Relaxed structures: P212121 BaSiO3(001) on R-3m KTbS2(10-14)

4 cells of BaSiO3(001) on 3 of KTbS2(10-14), with [100] along [3-2-1-1]; the film is strained by +4.8% and −2.0% in the plane and −0.7% along its normal. The learned potential PET-MAD placed the film on the substrate, for up to three pairs of terminations. DFT then relaxed up to 6 Å on each side of the interface, with the rest of the substrate held and the rest of the film rigid, and the same atoms of each slab alone.

The interface (24 Ba, 21 K, 72 O, 42 S, 24 Si and 21 Tb atoms), relaxed in r2SCAN+rVV10:
204
Lattice="4.0382 8.6423 0 -8.0765 8.6423 0 0 0 50.4" pbc="T T F"
K -4.033 5.933 6.796
K 0.005 5.933 6.796
S -6.055 8.427 6.791
S -2.017 8.427 6.791
S 2.021 8.427 6.791
K -4.033 14.575 6.796
S -2.018 3.438 7.14
S -6.056 12.08 7.14
S -2.018 12.08 7.14
Tb 0 1.52 7.171
Tb -4.038 10.163 7.171
Tb 0 10.163 7.171
S 0 1.644 9.814
S -4.038 10.286 9.814
S 0 10.286 9.814
Tb -2.02 3.558 9.888
K -6.056 7.817 9.888
K -2.018 7.817 9.888
K 2.021 7.817 9.888
Tb -6.058 12.2 9.888
Tb -2.02 12.2 9.888
S -4.039 5.407 10.067
S -0.001 5.407 10.067
S -4.039 14.05 10.067
S -2.019 3.533 12.662
S -6.057 12.175 12.662
S -2.019 12.175 12.662
K 0 1.095 12.84
Tb -4.038 5.416 12.84
Tb 0 5.416 12.84
K -4.038 9.737 12.84
K 0 9.737 12.84
Tb -4.038 14.058 12.84
S -6.057 7.299 13.018
S -2.019 7.299 13.018
S 2.019 7.299 13.018
S -4.038 5.42 15.607
S 0 5.42 15.607
S -4.038 14.062 15.607
K -2.019 2.982 15.784
Tb -6.057 7.303 15.784
Tb -2.019 7.303 15.784
Tb 2.019 7.303 15.784
K -6.057 11.624 15.784
K -2.019 11.624 15.784
S 0 0.543 15.962
S -4.038 9.186 15.962
S 0 9.186 15.962
S -6.057 7.307 18.551
S -2.019 7.307 18.551
S 2.019 7.307 18.551
Tb 0 0.547 18.729
K -4.038 4.868 18.729
K 0 4.868 18.729
Tb -4.038 9.19 18.729
Tb 0 9.19 18.729
K -4.038 13.511 18.729
S -2.019 2.43 18.907
S -6.057 11.073 18.907
S -2.019 11.073 18.907
S 0.064 0.56 21.49
S -4.065 9.218 21.538
S -0.059 9.165 21.516
S -0.056 4.341 21.616
K 2.045 6.826 21.627
Tb -2.059 2.333 21.671
K -5.993 6.722 21.718
K -2.131 6.768 21.716
Tb -6.009 11.127 21.657
Tb -2.049 11.108 21.707
S -4.029 13.024 21.828
S 0.021 12.867 21.913
Tb -0.061 4.52 24.157
S -1.839 2.346 24.424
S -6.102 11.377 24.449
S -2.186 11.13 24.507
K -7.728 8.791 24.583
S 1.849 6.406 24.683
Tb 0.089 12.717 24.735
Tb -4.112 13.303 24.691
K -0.287 8.578 24.791
K -4.132 8.738 24.807
S -2.117 6.025 24.909
S -1.844 14.805 24.866
O -4.454 13.606 26.846
O 0.25 12.164 26.979
O -1.385 8.168 27.282
O -7.091 9.822 27.343
Ba 0.82 3.924 27.532
Ba 2.583 8.546 27.549
Ba -2.303 10.535 27.597
Ba -4.385 6.231 27.653
O -4.493 8.92 27.811
O -1.419 2.604 28.137
O 0.714 6.634 28.248
Si 1.064 11.586 28.247
Si -6.006 9.171 28.3
Si -3.843 13.384 28.299
Si -0.784 7.209 28.387
O -2.266 13.159 28.42
O -1.791 5.917 28.744
O 0.344 10.137 28.718
O -6.573 7.658 28.753
O -4.603 11.969 28.771
O -4.304 14.497 29.439
O -3.199 3.907 29.586
O -5.923 9.979 29.783
O -0.786 8.023 29.875
Si -3.55 15.892 30.001
Si -2.436 5.29 30.149
O 3.311 8.296 30.107
Si -5.413 11.527 30.147
Si -0.307 9.593 30.168
O 1.353 3.798 30.282
O -1.664 10.405 30.439
O -3.665 6.196 30.638
Ba 1.228 6.401 30.95
Ba -0.845 2.201 30.972
Ba -3.714 8.735 31.011
Ba -1.838 13.007 31.07
O -1.317 4.951 31.243
O 0.79 9.564 31.329
O -2.707 15.581 31.315
O -4.393 11.457 31.374
O 0.32 1.832 33.337
O 2.339 6.153 33.337
O -2.709 8.314 33.337
O -0.69 12.635 33.337
Ba -2.181 5.543 33.707
Ba -0.162 9.864 33.707
Ba -5.209 12.025 33.707
Ba -3.19 16.346 33.707
O -2.063 2.807 34.231
O -0.044 7.128 34.231
O -5.092 9.288 34.231
O -3.073 13.61 34.231
Si -0.522 2.496 34.52
Si 1.497 6.817 34.52
Si -3.55 8.978 34.52
Si -1.531 13.299 34.52
O 0.222 3.947 34.918
O -4.826 6.108 34.918
O 2.241 8.268 34.918
O -2.806 10.429 34.918
O -0.442 1.63 35.945
O 1.577 5.951 35.945
O -3.47 8.111 35.945
O -1.451 12.433 35.945
Si 0.98 4.432 36.328
Si -4.068 6.592 36.328
Si 2.999 8.753 36.328
Si -2.048 10.914 36.328
O -2.76 5.705 36.572
O -0.741 10.026 36.572
O -5.788 12.187 36.572
O -3.769 16.508 36.572
Ba -2.613 3.11 37.175
Ba -0.594 7.431 37.175
Ba -5.642 9.591 37.175
Ba -3.623 13.912 37.175
O -0.071 4.551 37.521
O -5.118 6.711 37.521
O 1.948 8.872 37.521
O -3.099 11.033 37.521
O -1.575 7.819 39.518
O -6.622 9.979 39.518
O 0.445 12.14 39.518
O -4.603 14.3 39.518
Ba 0.799 4.007 39.921
Ba -4.249 6.168 39.921
Ba 2.818 8.328 39.921
Ba -2.23 10.489 39.921
O -1.303 2.399 40.577
O 0.716 6.72 40.577
O -4.332 8.881 40.577
O -2.313 13.202 40.577
Si -0.841 7.103 40.741
Si -5.889 9.264 40.741
Si 1.178 11.424 40.741
Si -3.87 13.585 40.741
O -1.658 5.683 41.066
O -6.706 7.843 41.066
O 0.361 10.004 41.066
O -4.687 12.164 41.066
O -2.981 3.668 42.15
O -0.962 7.989 42.15
O -6.01 10.15 42.15
O -3.991 14.471 42.15
Si -2.311 5.177 42.545
Si -0.292 9.498 42.545
Si -5.34 11.659 42.545
Si -3.321 15.98 42.545
O 1.449 3.929 42.808
O -3.599 6.09 42.808
O 3.468 8.251 42.808
O -1.58 10.411 42.808
Ba -0.809 2.165 43.307
Ba 1.21 6.486 43.307
Ba -3.838 8.646 43.307
Ba -1.818 12.967 43.307
O -1.153 4.971 43.603
O -6.201 7.132 43.603
O 0.866 9.292 43.603
O -4.182 11.453 43.603

The strained slab of P212121 BaSiO3(001) alone (24 Ba, 72 O and 24 Si atoms), relaxed in r2SCAN+rVV10:
120
Lattice="4.0382 8.6423 0 -8.0765 8.6423 0 0 0 30.24" pbc="T T F"
O -1.755 7.82 6.941
O -6.801 9.983 6.941
O 0.268 12.144 6.941
O -4.782 14.304 6.941
Ba 0.795 3.986 7.289
Ba -4.253 6.147 7.288
Ba 2.814 8.307 7.289
Ba -2.235 10.467 7.289
O -1.34 2.398 7.789
O 0.678 6.72 7.785
O -4.37 8.881 7.787
O -2.35 13.201 7.786
Si -0.868 7.083 8.024
Si -5.915 9.245 8.024
Si 1.152 11.405 8.024
Si -3.896 13.566 8.024
O -1.603 5.605 8.413
O -6.651 7.767 8.413
O 0.414 9.927 8.413
O -4.632 12.088 8.413
O -2.93 3.589 9.497
O -0.911 7.91 9.496
O -5.959 10.071 9.497
O -3.938 14.392 9.497
Si -2.359 5.127 9.823
Si -0.341 9.448 9.822
Si -5.388 11.609 9.823
Si -3.369 15.93 9.823
O 1.37 3.873 9.995
O -3.678 6.034 9.994
O 3.388 8.193 9.995
O -1.66 10.354 9.995
Ba -0.803 2.131 10.67
Ba 1.215 6.452 10.67
Ba -3.833 8.613 10.67
Ba -1.813 12.933 10.67
O -1.319 5.024 11.031
O -6.366 7.185 11.031
O 0.7 9.345 11.031
O -4.347 11.506 11.031
O 0.294 1.813 13.027
O 2.313 6.134 13.027
O -2.734 8.294 13.027
O -0.715 12.616 13.027
Ba -2.206 5.523 13.397
Ba -0.187 9.844 13.397
Ba -5.235 12.005 13.397
Ba -3.216 16.326 13.397
O -2.089 2.787 13.921
O -0.07 7.108 13.921
O -5.118 9.269 13.921
O -3.099 13.59 13.921
Si -0.547 2.477 14.21
Si 1.472 6.798 14.21
Si -3.576 8.958 14.21
Si -1.557 13.279 14.21
O 0.197 3.928 14.608
O -4.851 6.088 14.608
O 2.216 8.249 14.608
O -2.832 10.409 14.608
O -0.467 1.61 15.635
O 1.552 5.931 15.635
O -3.496 8.092 15.635
O -1.477 12.413 15.635
Si 0.955 4.412 16.018
Si -4.093 6.573 16.018
Si 2.974 8.733 16.018
Si -2.074 10.894 16.018
O -2.785 5.686 16.263
O -0.766 10.007 16.263
O -5.814 12.167 16.263
O -3.795 16.488 16.263
Ba -2.639 3.09 16.865
Ba -0.62 7.411 16.865
Ba -5.667 9.572 16.865
Ba -3.648 13.893 16.865
O -0.096 4.531 17.211
O -5.144 6.692 17.211
O 1.923 8.852 17.211
O -3.125 11.013 17.211
O -1.6 7.799 19.209
O -6.648 9.96 19.209
O 0.419 12.12 19.209
O -4.629 14.281 19.209
Ba 0.773 3.987 19.611
Ba -4.275 6.148 19.611
Ba 2.792 8.309 19.611
Ba -2.256 10.469 19.611
O -1.329 2.379 20.267
O 0.69 6.7 20.267
O -4.357 8.861 20.267
O -2.338 13.182 20.267
Si -0.867 7.083 20.431
Si -5.915 9.244 20.431
Si 1.152 11.404 20.431
Si -3.896 13.565 20.431
O -1.684 5.663 20.756
O -6.731 7.823 20.756
O 0.336 9.984 20.756
O -4.712 12.145 20.756
O -3.007 3.649 21.84
O -0.988 7.97 21.84
O -6.036 10.13 21.84
O -4.017 14.451 21.84
Si -2.337 5.157 22.235
Si -0.318 9.478 22.235
Si -5.365 11.639 22.235
Si -3.346 15.96 22.235
O 1.423 3.91 22.499
O -3.625 6.07 22.499
O 3.442 8.231 22.499
O -1.606 10.391 22.499
Ba -0.834 2.145 22.997
Ba 1.185 6.466 22.997
Ba -3.863 8.627 22.997
Ba -1.844 12.948 22.997
O -1.179 4.951 23.293
O -6.226 7.112 23.293
O 0.84 9.273 23.293
O -4.207 11.433 23.293
